Relaxed crystal structures

HgSnGeAs2 (Imma), relaxed in r2SCAN+rVV10:
{"group": "Imma", "cell": {"a": 4.261, "b": 4.167, "c": 30.685}, "sites": [["Ge", "4e", 0, 0.25, 0.0224], ["As", "4e", 0, 0.25, 0.4345], ["Hg", "4e", 0, 0.25, 0.6173], ["As", "4e", 0, 0.25, 0.8313], ["Sn", "4e", 0, 0.25, 0.2205]]}

CaHgGe (Pnma), relaxed in r2SCAN+rVV10:
{"group": "Pnma", "cell": {"a": 7.471, "b": 4.477, "c": 8.176}, "sites": [["Ca", "4c", 0.0126, 0.25, 0.6957], ["Hg", "4c", 0.1704, 0.25, 0.0748], ["Ge", "4c", 0.2683, 0.25, 0.3962]]}

Na2HgGe (Cmcm), relaxed in r2SCAN+rVV10:
{"group": "Cmcm", "cell": {"a": 9.071, "b": 7.37, "c": 5.921}, "sites": [["Na", "8g", 0.1792, 0.6462, 0.25], ["Hg", "4a", 0, 0, 0], ["Ge", "4c", 0, 0.2917, 0.25]]}

KNaHgGe (P21/m), relaxed in r2SCAN+rVV10:
{"group": "P2_1/m", "cell": {"a": 5.971, "b": 6.124, "c": 6.504, "beta": 103.96}, "sites": [["K", "2e", 0.5423, 0.25, 0.1869], ["Na", "2e", 0.1784, 0.25, 0.5303], ["Hg", "2a", 0, 0, 0], ["Ge", "2e", 0.7444, 0.25, 0.7137]]}

KLiHgGe (P21/m), relaxed in r2SCAN:
{"group": "P2_1/m", "cell": {"a": 5.138, "b": 7.065, "c": 7.033, "beta": 103.87}, "sites": [["K", "2e", 0.5613, 0.25, 0.2688], ["Li", "2e", 0.2153, 0.25, 0.727], ["Hg", "2a", 0, 0, 0], ["Ge", "2e", 0.7275, 0.25, 0.7688]]}

Na2Hg3Ge2 (R-3m), relaxed in r2SCAN:
{"group": "R-3m", "cell": {"a": 8.067, "c": 12.139}, "sites": [["Na", "3a", 0, 0, 0], ["Na", "3b", 0, 0, 0.5], ["Hg", "9e", 0.5, 0, 0], ["Ge", "6c", 0, 0, 0.2436]]}

NaLiHgGe (P21/m), relaxed in r2SCAN+rVV10:
{"group": "P2_1/m", "cell": {"a": 5.366, "b": 5.792, "c": 5.784, "beta": 100.6}, "sites": [["Na", "2e", 0.5349, 0.25, 0.1759], ["Li", "2e", 0.1667, 0.25, 0.5372], ["Hg", "2a", 0, 0, 0], ["Ge", "2e", 0.6994, 0.25, 0.6879]]}

NaLiHgGe (P-1), relaxed in r2SCAN+rVV10:
{"group": "P-1", "cell": {"a": 5.201, "b": 7.35, "c": 5.665, "alpha": 74.65, "beta": 110.54, "gamma": 101.23}, "sites": [["Na", "2i", 0.6261, 0.1329, 0.2416], ["Li", "2i", 0.2308, 0.3872, 0.622], ["Hg", "1a", 0, 0, 0], ["Hg", "1c", 0, 0.5, 0], ["Ge", "2i", 0.7158, 0.2702, 0.7084]]}

MgHgGe (Pnma), relaxed in r2SCAN+rVV10:
{"group": "Pnma", "cell": {"a": 7.405, "b": 4.285, "c": 7.876}, "sites": [["Mg", "4c", 0.0477, 0.25, 0.6693], ["Hg", "4c", 0.1449, 0.25, 0.0332], ["Ge", "4c", 0.2209, 0.25, 0.3607]]}

Na2HgGe (P63/mmc), relaxed in r2SCAN+rVV10:
{"group": "P6_3/mmc", "cell": {"a": 4.723, "c": 9.589}, "sites": [["Na", "4f", "1/3", "2/3", 0.5823], ["Hg", "2b", 0, 0, 0.25], ["Ge", "2c", "1/3", "2/3", 0.25]]}
